Relaxed surfaces of Sc6Ni2Pd (P-3m1)

Miller indices refer to the conventional cell with roughly a = 8.6 Å, c = 21.2 Å. A slab's termination, or an adsorbate's site, needn't be the most stable one. Unless it was free, the lattice is the bulk crystal's, which may come from another functional.

A (01-11) slab (32 Ni, 16 Pd and 96 Sc atoms), relaxed in r2SCAN with the first 52 atoms held:
144
Lattice="8.5887 0 0 -4.2944 22.5697 0 0 0 28.8204" pbc="T T F"
Sc 4.294 15.596 11.736
Sc 2.716 8.323 11.941
Sc 5.873 8.323 11.941
Sc 0 4.015 12.138
Ni 0 12.557 12.124
Sc 2.691 0.121 12.858
Sc 5.898 0.121 12.858
Ni 4.294 17.911 12.881
Sc 0 15.148 13.15
Sc -2.427 19.621 13.426
Sc 2.427 19.621 13.426
Pd 1.5 6.105 13.459
Pd 7.089 6.105 13.459
Sc 4.294 10.666 13.461
Sc 2.701 13.445 13.465
Sc 5.888 13.445 13.465
Sc 0 8.461 13.554
Pd 0 18.06 13.621
Ni 4.294 21.414 13.647
Sc 2.693 3.226 13.734
Sc 5.896 3.226 13.734
Sc 4.294 6.11 13.694
Ni -1.449 10.602 13.692
Ni 1.449 10.602 13.692
Sc 0 1.415 14.052
Sc -2.697 16.508 14.348
Sc 2.697 16.508 14.348
Pd 0 20.875 14.473
Sc 0 12.51 14.766
Pd 0 4.146 15.06
Sc 2.697 8.513 15.185
Sc 5.892 8.513 15.185
Sc 4.294 1.036 15.481
Ni -1.449 14.419 15.84
Ni 1.449 14.419 15.84
Sc 4.294 18.911 15.838
Sc -2.693 21.795 15.798
Sc 2.693 21.795 15.798
Ni 4.294 3.607 15.886
Pd 0 6.961 15.912
Sc 0 16.56 15.979
Sc 2.427 5.4 16.106
Sc 6.162 5.4 16.106
Sc 2.701 11.576 16.067
Sc 5.888 11.576 16.067
Sc 4.294 14.355 16.072
Pd -1.5 18.916 16.073
Pd 1.5 18.916 16.073
Sc 0 9.873 16.383
Sc 1.603 2.331 16.674
Sc 6.985 2.331 16.674
Ni 4.294 7.11 16.651
Sc 4.294 10.447 7.74
Pd 4.294 18.51 7.845
Sc 1.72 6.075 8.245
Sc 6.869 6.075 8.245
Sc 4.294 21.147 8.45
Pd 4.294 1.824 8.485
Sc 4.294 14.034 8.688
Sc 0 16.172 8.785
Sc -1.717 19.052 8.753
Sc 1.717 19.052 8.753
Sc 0 12.186 8.86
Sc 1.73 2.905 9.037
Sc 6.858 2.905 9.037
Pd 4.294 4.65 8.983
Sc -1.624 9.314 9.131
Sc 1.624 9.314 9.131
Ni 2.942 11.949 9.128
Ni 5.647 11.949 9.128
Pd -2.828 16.45 9.199
Pd 2.828 16.45 9.199
Sc 4.294 7.532 9.396
Ni 0 1.093 9.533
Ni 0 4.744 9.504
Sc -1.646 22.511 9.671
Sc 1.646 22.511 9.671
Ni 4.294 9.995 10.321
Sc 4.294 18.644 10.467
Sc -1.634 14.204 10.551
Sc 1.634 14.204 10.551
Ni -2.421 20.324 10.745
Ni 2.421 20.324 10.745
Sc 0 7.026 10.757
Sc 4.294 2.337 11.091
Sc 2.689 5.214 11.087
Sc 5.9 5.214 11.087
Ni 0 9.67 11.245
Ni 4.294 12.882 11.161
Sc -2.084 11.284 11.323
Sc 2.084 11.284 11.323
Sc 4.294 22.051 11.336
Ni 1.441 1.945 11.438
Ni 7.148 1.945 11.438
Sc -1.581 17.33 11.427
Sc 1.581 17.33 11.427
Sc 0 20.204 11.425
Ni 0 12.255 17.33
Sc 0 21.03 17.498
Sc -2.701 16.708 17.576
Sc 2.701 16.708 17.576
Sc 4.294 9.454 17.863
Sc 0 4.831 18.12
Sc 1.58 7.699 18.099
Sc 7.009 7.699 18.099
Ni 2.788 0.516 18.164
Ni 5.801 0.516 18.164
Sc 4.294 2.935 18.16
Sc -1.942 13.745 18.188
Sc 1.942 13.745 18.188
Ni 4.294 12.18 18.344
Sc 0 0.109 18.427
Ni 0 15.471 18.426
Sc -2.687 19.84 18.44
Sc 2.687 19.84 18.44
Sc 0 17.989 18.83
Ni 2.47 4.706 18.861
Ni 6.119 4.706 18.861
Sc -1.641 10.818 18.978
Sc 1.641 10.818 18.978
Sc 4.294 6.435 19.115
Ni 4.294 15.032 19.15
Sc 1.664 2.531 19.805
Sc 6.924 2.531 19.805
Ni 4.294 1.362 20.046
Sc 4.294 17.564 20.042
Ni 0 20.315 20.086
Pd 2.842 8.608 20.316
Pd 5.746 8.608 20.316
Ni 2.981 13.134 20.266
Ni 5.608 13.134 20.266
Sc -1.723 15.646 20.448
Sc 1.723 15.646 20.448
Sc -1.765 22.106 20.527
Sc 1.765 22.106 20.527
Pd 4.294 20.379 20.55
Sc 1.63 6.019 20.741
Sc 6.959 6.019 20.741
Sc 0 12.835 20.661
Sc 0 8.845 20.75
Sc 4.294 11.037 20.852
Sc 4.294 3.735 21.009
Sc -1.735 19.016 21.295
Sc 1.735 19.016 21.295

A (01-11) slab (48 Ni, 24 Pd and 144 Sc atoms), relaxed in r2SCAN with the first 57 atoms held:
216
Lattice="8.5887 0 0 -4.2944 22.5697 0 0 0 35.8429" pbc="T T F"
Sc 4.294 1.036 15.481
Ni -1.449 14.419 15.84
Ni 1.449 14.419 15.84
Sc 4.294 18.911 15.838
Sc -2.693 21.795 15.798
Sc 2.693 21.795 15.798
Ni 4.294 3.607 15.886
Pd 0 6.961 15.912
Sc 0 16.56 15.979
Sc 2.427 5.4 16.106
Sc 6.162 5.4 16.106
Sc 2.701 11.576 16.067
Sc 5.888 11.576 16.067
Sc 4.294 14.355 16.072
Pd -1.5 18.916 16.073
Pd 1.5 18.916 16.073
Sc 0 9.873 16.383
Sc 1.603 2.331 16.674
Sc 6.985 2.331 16.674
Ni 4.294 7.11 16.651
Ni 0 12.464 17.408
Sc 0 21.006 17.394
Sc -2.716 16.698 17.591
Sc 2.716 16.698 17.591
Sc 4.294 9.425 17.797
Ni 2.669 0.367 18.011
Ni 5.92 0.367 18.011
Sc 0 4.763 18.138
Sc 1.591 7.653 18.115
Sc 6.998 7.653 18.115
Ni 0 15.246 18.209
Sc 4.294 2.451 18.278
Ni 4.294 12.226 18.346
Sc -2.147 13.736 18.278
Sc 2.147 13.736 18.278
Sc 0 0.139 18.417
Sc -2.703 19.819 18.44
Sc 2.703 19.819 18.44
Ni 2.669 4.535 18.544
Ni 5.92 4.535 18.544
Sc 0 18.047 18.758
Sc -1.578 10.774 18.964
Sc 1.578 10.774 18.964
Ni 4.294 15.008 19.147
Sc 4.294 6.466 19.161
Sc 1.603 2.572 19.881
Sc 6.985 2.572 19.881
Ni 0 20.363 19.904
Sc 4.294 17.599 20.172
Sc -1.868 22.073 20.449
Sc 1.868 22.073 20.449
Pd 2.795 8.556 20.482
Pd 5.794 8.556 20.482
Sc 0 13.118 20.483
Sc -1.594 15.896 20.488
Sc 1.594 15.896 20.488
Sc 4.294 10.913 20.576
Sc 4.294 10.454 7.816
Pd 4.294 18.442 7.831
Sc 1.767 5.982 8.195
Sc 6.821 5.982 8.195
Pd 4.294 1.773 8.47
Sc 4.294 21.076 8.506
Sc 4.294 13.903 8.733
Sc -1.716 18.967 8.723
Sc 1.716 18.967 8.723
Sc 0 16.116 8.768
Sc 0 12.105 8.911
Sc 1.711 2.839 9.014
Sc 6.878 2.839 9.014
Pd 4.294 4.585 8.956
Sc -1.696 9.261 9.141
Sc 1.696 9.261 9.141
Pd -2.835 16.376 9.187
Pd 2.835 16.376 9.187
Ni 2.93 11.858 9.278
Ni 5.659 11.858 9.278
Ni 0 4.692 9.383
Sc 4.294 7.47 9.41
Ni 0 1.008 9.589
Sc -1.656 22.471 9.676
Sc 1.656 22.471 9.676
Ni 4.294 9.962 10.413
Sc 4.294 18.564 10.46
Sc -1.645 14.151 10.563
Sc 1.645 14.151 10.563
Sc 0 6.923 10.715
Ni -2.431 20.273 10.684
Ni 2.431 20.273 10.684
Ni 0 9.437 10.97
Sc 4.294 2.317 11.069
Sc 2.701 5.164 11.069
Sc 5.888 5.164 11.069
Ni 4.294 12.754 11.242
Ni 1.449 1.882 11.442
Ni 7.139 1.882 11.442
Sc -1.58 17.29 11.413
Sc 1.58 17.29 11.413
Sc 0 20.173 11.377
Sc 4.294 21.937 11.445
Sc -1.838 11.193 11.482
Sc 1.838 11.193 11.482
Sc 4.294 15.51 11.666
Sc 0 3.956 11.985
Sc 2.717 8.244 11.963
Sc 5.871 8.244 11.963
Ni 0 12.884 12.134
Sc 2.712 0.134 12.839
Sc 5.876 0.134 12.839
Ni 4.294 17.878 12.926
Sc 0 15.158 13.161
Pd 1.473 6.054 13.418
Pd 7.116 6.054 13.418
Sc 0 8.522 13.432
Sc 4.294 10.666 13.414
Sc -2.408 19.642 13.351
Sc 2.408 19.642 13.351
Sc 2.706 13.451 13.487
Sc 5.883 13.451 13.487
Pd 0 18.066 13.617
Sc 2.682 3.226 13.736
Sc 5.907 3.226 13.736
Sc 4.294 6.062 13.701
Ni 4.294 21.335 13.903
Sc 0 1.399 13.965
Ni -1.596 10.531 13.967
Ni 1.596 10.531 13.967
Sc -2.697 16.514 14.348
Sc 2.697 16.514 14.348
Pd 0 20.868 14.457
Sc 0 12.495 14.717
Pd 0 4.113 15.022
Sc 2.685 8.488 15.179
Sc 5.904 8.488 15.179
Ni 4.294 1.289 20.717
Sc 1.653 5.685 20.741
Sc 6.936 5.685 20.741
Ni 2.867 13.061 20.698
Ni 5.722 13.061 20.698
Pd 4.294 20.494 20.725
Sc 0 8.533 20.768
Sc 4.294 3.852 21.065
Sc -1.627 19.013 21.402
Sc 1.627 19.013 21.402
Pd 0 0.795 21.55
Sc 4.294 15.008 21.844
Pd 4.294 6.608 22.106
Sc -1.592 10.94 22.201
Sc 1.592 10.94 22.201
Sc 0 3.525 22.565
Ni 0 6.154 22.611
Ni -2.646 16.957 22.568
Ni 2.646 16.957 22.568
Sc 2.681 1.682 22.817
Sc 5.908 1.682 22.817
Pd 4.294 9.393 22.94
Sc 0 21.437 22.872
Sc -1.592 14.017 23.039
Sc 1.592 14.017 23.039
Sc 1.884 7.829 23.246
Sc 6.705 7.829 23.246
Sc 0 16.841 23.173
Pd -2.834 21.398 23.159
Pd 2.834 21.398 23.159
Sc 4.294 18.859 23.25
Sc 4.294 12.319 23.358
Sc 2.722 4.772 23.689
Sc 5.867 4.772 23.689
Ni 0 9.575 23.667
Ni 4.294 14.574 24.438
Sc 0 0.953 24.568
Sc -1.58 19.27 24.639
Sc 1.58 19.27 24.639
Sc 0 11.925 24.856
Sc 0 5.54 25.048
Sc -2.527 16.333 25.035
Sc 2.527 16.333 25.035
Sc 2.72 10.2 25.125
Sc 5.869 10.2 25.125
Ni 1.487 3.04 25.16
Ni 7.102 3.04 25.16
Sc 4.294 7.315 25.205
Ni 0 14.718 25.232
Sc 4.294 2.591 25.465
Sc -1.617 22.376 25.48
Sc 1.617 22.376 25.48
Ni 4.294 17.981 25.9
Ni 1.813 7.218 25.972
Ni 6.776 7.218 25.972
Sc 2.609 13.339 25.951
Sc 5.98 13.339 25.951
Sc 4.294 20.505 25.956
Ni 0 17.552 26.103
Sc 0 8.967 26.171
Sc 2.612 5.022 26.803
Sc 5.976 5.022 26.803
Ni 0 3.916 26.989
Ni -1.296 15.613 27.097
Ni 1.296 15.613 27.097
Sc 0 20.202 27.074
Ni 0 0.25 27.156
Pd -1.449 11.148 27.333
Pd 1.449 11.148 27.333
Sc 4.294 15.423 27.502
Sc -2.318 18.072 27.516
Sc 2.318 18.072 27.516
Pd 4.294 0.395 27.588
Sc 1.73 2.07 27.553
Sc 6.859 2.07 27.553
Sc 2.671 8.59 27.802
Sc 5.918 8.59 27.802
Sc 4.294 11.391 27.765
Sc 0 13.592 27.862
Sc 0 6.256 27.975
Sc -2.52 21.578 28.367
Sc 2.52 21.578 28.367

A (01-13) slab (48 Ni, 24 Pd and 144 Sc atoms), relaxed in r2SCAN with the first 96 atoms held:
216
Lattice="8.5887 0 0 -4.2944 30.8543 0 0 0 30.1828" pbc="T T F"
Sc 4.294 25.732 11.714
Sc -2.716 28.511 12
Sc 2.716 28.511 12
Sc 2.427 3.743 12.098
Sc 6.162 3.743 12.098
Sc 0 8.225 12.114
Sc 0 19.339 12.155
Ni 4.294 1.972 12.391
Sc 0 30.243 12.425
Pd 0 5.335 12.459
Sc 2.691 9.921 12.587
Sc 5.898 9.921 12.587
Sc 4.294 12.754 12.783
Sc 0 14.735 12.919
Pd 0 2.441 12.982
Sc -2.701 23.256 12.975
Sc 2.701 23.256 12.975
Pd -1.5 17.197 13.143
Pd 1.5 17.197 13.143
Sc 2.693 6.757 13.221
Sc 5.896 6.757 13.221
Ni -1.626 12.735 13.249
Ni 1.626 12.735 13.249
Ni 0 27.499 13.212
Sc 4.294 17.309 13.35
Sc -2.697 20.127 13.583
Sc 2.697 20.127 13.583
Ni 0 24.658 13.765
Sc 4.294 30.488 13.888
Sc 0 10.759 13.96
Sc 0 21.883 14.031
Sc -2.147 26.186 13.96
Sc 2.147 26.186 13.96
Ni 4.294 27.714 14.154
Sc 2.697 1.39 14.336
Sc 5.892 1.39 14.336
Sc 4.294 4.208 14.569
Ni 1.626 8.782 14.671
Ni 6.963 8.782 14.671
Sc 2.693 14.76 14.698
Sc 5.896 14.76 14.698
Ni 4.294 24.872 14.708
Pd 1.5 4.32 14.776
Pd 7.089 4.32 14.776
Pd 0 19.076 14.937
Sc -1.594 29.115 14.944
Sc 1.594 29.115 14.944
Sc 0 6.782 15.001
Sc 4.294 8.763 15.136
Sc 2.691 11.596 15.332
Sc 5.898 11.596 15.332
Pd 0 16.182 15.46
Ni 4.294 19.545 15.528
Sc 4.294 22.129 15.494
Sc 0 2.178 15.765
Sc 0 13.292 15.806
Sc -2.427 17.775 15.821
Sc 2.427 17.775 15.821
Sc -1.578 23.86 15.919
Sc 1.578 23.86 15.919
Sc 0 26.639 16.205
Ni 4.294 16.078 16.441
Ni -2.846 26.687 16.441
Ni 2.846 26.687 16.441
Sc 2.703 6.201 16.472
Sc 5.885 6.201 16.472
Sc 4.294 28.875 16.528
Ni 1.449 0.209 16.616
Ni 7.14 0.209 16.616
Ni 0 10.818 16.616
Sc -1.591 20.695 16.584
Sc 1.591 20.695 16.584
Sc 4.294 0.257 16.851
Sc 2.716 3.036 17.137
Sc 5.873 3.036 17.137
Sc 1.868 9.122 17.235
Sc 6.721 9.122 17.235
Sc 4.294 13.604 17.25
Sc 4.294 24.718 17.292
Ni 0 7.351 17.528
Sc 0 4.768 17.562
Pd 4.294 10.714 17.596
Sc -1.603 15.3 17.724
Sc 1.603 15.3 17.724
Sc 0 18.133 17.92
Pd 4.294 7.82 18.119
Sc 4.294 20.114 18.055
Sc -1.594 28.635 18.112
Sc 1.594 28.635 18.112
Ni 0 2.024 18.349
Pd -2.795 22.577 18.28
Pd 2.795 22.577 18.28
Sc -1.601 12.137 18.358
Sc 1.601 12.137 18.358
Ni 2.669 18.115 18.386
Ni 5.92 18.115 18.386
Sc 1.643 4.738 7.559
Sc 6.945 4.738 7.559
Sc 0 7.477 7.749
Sc 4.294 9.31 7.723
Sc -1.73 17.944 7.981
Sc 1.73 17.944 7.981
Sc 0 11.598 8.099
Sc 1.648 1.218 8.19
Sc 6.94 1.218 8.19
Pd 0 27.704 8.17
Ni 2.897 7.173 8.316
Ni 5.692 7.173 8.316
Pd 2.722 11.724 8.293
Pd 5.867 11.724 8.293
Sc -1.765 14.464 8.461
Sc 1.765 14.464 8.461
Sc 0 24.975 8.508
Ni 4.294 21.77 8.662
Ni 4.294 19.19 8.866
Sc -1.807 20.928 8.851
Sc 1.807 20.928 8.851
Sc 4.294 16.491 9.054
Sc -2.55 26.967 9.142
Sc 2.55 26.967 9.142
Sc 4.294 4.973 9.213
Ni 0 19.162 9.403
Ni 2.426 3.189 9.456
Ni 6.163 3.189 9.456
Sc 4.294 29.688 9.512
Sc 1.651 9.367 9.606
Sc 6.938 9.367 9.606
Ni 0 22.528 9.592
Pd -1.535 29.763 9.646
Pd 1.535 29.763 9.646
Pd 4.294 13.718 9.735
Sc -2.673 23.729 9.8
Sc 2.673 23.729 9.8
Sc 4.294 1.404 9.907
Sc 0 3.348 10.012
Sc 1.595 6.214 10.234
Sc 6.994 6.214 10.234
Ni 0 14.131 10.212
Sc 0 16.666 10.306
Pd 4.294 10.728 10.369
Sc 4.294 7.847 10.6
Sc 1.794 12.369 10.721
Sc 6.794 12.369 10.721
Sc 0 27.46 10.705
Sc 2.701 18.516 10.815
Sc 5.888 18.516 10.815
Sc 4.294 21.269 11.031
Sc 1.605 0.825 11.346
Sc 6.984 0.825 11.346
Ni 0 10.615 11.304
Ni -1.825 25.796 11.3
Ni 1.825 25.796 11.3
Ni -1.384 21.479 11.413
Ni 1.384 21.479 11.413
Sc 2.688 15.299 11.459
Sc 5.901 15.299 11.459
Sc 0 23.995 11.47
Ni 4.294 5.474 11.71
Sc 0 22.692 18.619
Sc -1.584 25.456 18.774
Sc 1.584 25.456 18.774
Ni 4.294 29.948 18.938
Sc 2.088 0.706 19.043
Sc 6.501 0.706 19.043
Sc 4.294 16.194 19.005
Sc 4.294 4.964 19.131
Sc 4.294 27.281 19.21
Ni 4.294 2.277 19.329
Sc 1.61 6.755 19.46
Sc 6.979 6.755 19.46
Sc 0 9.638 19.717
Sc -1.676 20.122 19.778
Sc 1.676 20.122 19.778
Sc 4.294 12.053 19.91
Ni 0 30.205 19.9
Pd 2.726 9.719 19.99
Pd 5.863 9.719 19.99
Sc 1.628 3.59 20.104
Sc 6.96 3.59 20.104
Ni 2.741 14.137 20.137
Ni 5.848 14.137 20.137
Pd 4.294 24.644 20.197
Sc 0 14.23 20.323
Pd 4.294 21.357 20.414
Sc -1.67 16.962 20.456
Sc 1.67 16.962 20.456
Sc 0 27.628 20.581
Ni 0 24.733 20.753
Sc 4.294 7.659 20.896
Ni 0 21.651 21.038
Sc -2.18 23.023 21.047
Sc 2.18 23.023 21.047
Sc -2.676 29.394 21.023
Sc 2.676 29.394 21.023
Sc 4.294 18.606 21.18
Ni 2.946 1.21 21.274
Ni 5.642 1.21 21.274
Ni 2.745 5.674 21.445
Ni 5.844 5.674 21.445
Ni 4.294 15.795 21.419
Sc 1.678 11.827 21.54
Sc 6.911 11.827 21.54
Sc 0 1.383 21.575
Sc -2.52 26.151 21.655
Sc 2.52 26.151 21.655
Sc 4.294 3.32 21.894
Sc 0 5.56 21.982
Ni 4.294 13.155 22.062
Sc 1.605 8.41 22.178
Sc 6.983 8.41 22.178
Sc 0 19.148 22.188
Pd 0 16.184 22.412
Sc 0 30.396 22.478
Sc 2.448 14.81 22.69
Sc 6.141 14.81 22.69
Sc 4.294 10.699 22.776

A (10-13) slab (48 Ni, 24 Pd and 144 Sc atoms), relaxed in r2SCAN with the first 109 atoms held:
216
Lattice="8.5887 0 0 4.2944 30.8543 0 0 0 31.2389" pbc="T T F"
Sc 2.691 13.307 11.843
Sc 5.898 13.307 11.843
Sc 8.589 24.891 11.905
Sc 2.697 4.014 11.967
Sc 5.892 4.014 11.967
Sc 4.294 23.418 12.083
Sc 4.294 8.48 12.186
Sc 1.601 10.26 12.244
Sc 6.987 10.26 12.244
Pd 5.794 20.615 12.402
Pd 11.383 20.615 12.402
Ni 4.294 30.83 12.416
Sc 8.589 20.403 12.504
Ni 4.294 5.93 12.638
Ni 8.589 29.879 12.587
Sc 8.589 2.55 12.689
Sc 6.721 17.913 12.855
Sc 10.457 17.913 12.855
Pd 8.589 5.318 13.08
Ni 6.963 15.336 13.077
Ni 10.215 15.336 13.077
Sc 4.294 15.8 13.117
Sc 5.888 25.883 13.325
Sc 11.289 25.883 13.325
Sc 2.716 1.14 13.482
Sc 5.873 1.14 13.482
Sc 8.589 12.756 13.515
Sc 8.589 27.454 13.638
Sc 4.294 11.298 13.761
Sc 7.01 22.914 13.793
Sc 10.167 22.914 13.793
Sc 5.888 29.025 13.95
Sc 11.289 29.025 13.95
Sc 8.589 8.254 14.159
Ni 2.669 8.718 14.199
Ni 5.92 8.718 14.199
Pd 4.294 18.736 14.196
Sc 2.427 6.141 14.42
Sc 6.162 6.141 14.42
Ni 8.589 18.124 14.638
Sc 4.294 21.504 14.587
Ni 8.589 25.029 14.689
Sc 4.294 3.651 14.772
Pd 1.5 3.439 14.874
Pd 7.089 3.439 14.874
Ni 4.294 24.078 14.86
Sc 2.693 13.794 15.032
Sc 5.896 13.794 15.032
Sc 8.589 15.573 15.09
Sc 8.589 0.635 15.193
Sc 6.991 20.04 15.309
Sc 10.186 20.04 15.309
Sc 1.603 10.747 15.433
Sc 6.985 10.747 15.433
Sc 8.589 30.017 15.37
Sc 2.703 17.017 15.738
Sc 5.885 17.017 15.738
Ni 7.14 27.266 15.82
Ni 10.038 27.266 15.82
Sc 4.294 27.029 15.857
Pd 8.589 5.707 15.995
Ni 4.294 6.681 16.143
Sc 4.294 9.337 16.206
Sc 6.442 24.764 16.206
Sc 10.736 24.764 16.206
Ni 4.294 11.993 16.269
Pd 8.589 12.968 16.418
Ni 5.743 22.263 16.593
Ni 11.434 22.263 16.593
Sc 8.589 22.5 16.556
Sc 2.703 1.658 16.675
Sc 5.885 1.658 16.675
Sc 1.603 7.927 16.979
Sc 6.985 7.927 16.979
Sc 4.294 19.512 17.042
Sc 5.892 29.489 17.104
Sc 11.286 29.489 17.104
Sc 8.589 18.039 17.22
Sc 8.589 3.101 17.323
Sc 2.693 4.88 17.38
Sc 5.896 4.88 17.38
Pd 7.089 15.235 17.539
Pd 10.088 15.235 17.539
Sc 4.294 15.024 17.641
Ni 8.589 25.451 17.553
Ni 4.294 24.499 17.724
Ni 8.589 0.55 17.775
Sc 8.589 28.025 17.826
Sc 2.427 12.534 17.992
Sc 6.162 12.534 17.992
Ni 2.669 9.956 18.214
Ni 5.92 9.956 18.214
Pd 8.589 30.793 18.217
Sc 8.589 10.421 18.254
Sc 6.995 20.504 18.462
Sc 10.182 20.504 18.462
Sc 5.873 26.615 18.619
Sc 11.305 26.615 18.619
Sc 4.294 7.376 18.652
Sc 4.294 22.075 18.775
Sc 8.589 5.919 18.898
Sc 2.716 17.535 18.93
Sc 5.873 17.535 18.93
Sc 6.995 23.646 19.087
Sc 10.182 23.646 19.087
Sc 4.294 2.875 19.296
Ni 1.626 3.339 19.336
Ni 6.963 3.339 19.336
Pd 8.589 13.357 19.333
Ni 8.589 4.348 7.98
Sc 2.588 0.391 8.067
Sc 6.001 0.391 8.067
Sc 1.595 6.605 8.397
Sc 6.994 6.605 8.397
Sc 6.007 28.272 8.515
Sc 11.17 28.272 8.515
Sc 8.589 15.908 8.555
Sc 2.563 3.579 8.844
Sc 6.025 3.579 8.844
Ni 8.589 29.794 9.039
Sc 4.294 13.742 9.143
Ni 4.294 29.935 9.078
Sc 8.589 1.601 9.331
Sc 1.98 11.443 9.264
Sc 6.609 11.443 9.264
Pd 8.589 24.688 9.361
Ni 7.125 13.909 9.502
Ni 10.052 13.909 9.502
Ni 4.294 23.281 9.653
Sc 8.589 9.019 9.812
Pd 2.798 8.743 9.858
Pd 5.79 8.743 9.858
Sc 6.972 19.194 10.029
Sc 10.206 19.194 10.029
Sc 4.294 6.115 10.087
Sc 4.294 20.821 10.136
Sc 8.589 27.546 10.134
Sc 5.97 25.448 10.182
Sc 11.208 25.448 10.182
Sc 8.589 4.631 10.306
Sc 2.67 16.137 10.405
Sc 5.918 16.137 10.405
Sc 6.963 22.48 10.55
Sc 10.215 22.48 10.55
Sc 4.294 1.497 10.569
Ni 8.589 17.485 10.702
Ni 1.833 1.944 10.816
Ni 6.755 1.944 10.816
Pd 4.294 11.12 10.791
Ni 8.589 12.042 10.769
Sc 6.44 30.131 10.874
Sc 10.737 30.131 10.874
Sc 8.589 14.906 11.288
Pd 4.294 18.311 11.282
Sc 4.294 27.932 11.276
Sc 1.598 7.049 11.584
Sc 6.991 7.049 11.584
Ni 6.747 27.559 11.645
Ni 10.43 27.559 11.645
Sc 8.589 16.123 19.542
Ni 4.294 19.564 19.557
Sc 1.754 0.802 19.665
Sc 6.835 0.802 19.665
Ni 8.589 18.768 19.899
Ni 4.294 12.763 20.028
Pd 7.042 28.902 20.04
Pd 10.136 28.902 20.04
Sc 4.294 29.068 19.961
Sc 4.294 10.222 20.135
Sc 1.596 8.448 20.216
Sc 6.993 8.448 20.216
Sc 8.589 26.058 20.345
Sc 2.688 14.707 20.391
Sc 5.901 14.707 20.391
Sc 4.294 24.54 20.537
Sc 2.656 5.355 20.626
Sc 5.933 5.355 20.626
Sc 7.004 11.661 20.804
Sc 10.173 11.661 20.804
Sc 8.589 21.718 20.888
Ni 5.883 21.928 20.888
Ni 11.294 21.928 20.888
Pd 4.294 0.37 21.113
Sc 8.589 3.656 21.137
Ni 7.127 16.772 21.375
Ni 10.05 16.772 21.375
Ni 8.589 6.464 21.551
Sc 6.677 19.376 21.591
Sc 10.5 19.376 21.591
Pd 4.294 7.485 21.685
Ni 8.589 1.149 21.848
Sc 4.294 17.229 21.775
Ni 4.294 19.877 21.77
Sc 5.932 27.01 21.874
Sc 11.245 27.01 21.874
Sc 2.69 2.53 22.075
Sc 5.899 2.53 22.075
Sc 8.589 14.551 22.133
Sc 6.902 24.043 22.241
Sc 10.276 24.043 22.241
Sc 8.589 28.701 22.229
Pd 2.781 9.815 22.419
Pd 5.808 9.815 22.419
Sc 4.294 12.296 22.46
Sc 5.913 30.294 22.459
Sc 11.264 30.294 22.459
Sc 8.589 9.907 22.784
Ni 8.589 26.177 22.756
Ni 1.416 4.739 22.931
Ni 7.173 4.739 22.931
Sc 4.294 22.008 22.858
Sc 1.828 7.223 23.126
Sc 6.761 7.223 23.126
Pd 4.294 24.942 23.08
Sc 4.294 5.008 23.276
Sc 8.589 2.762 23.931
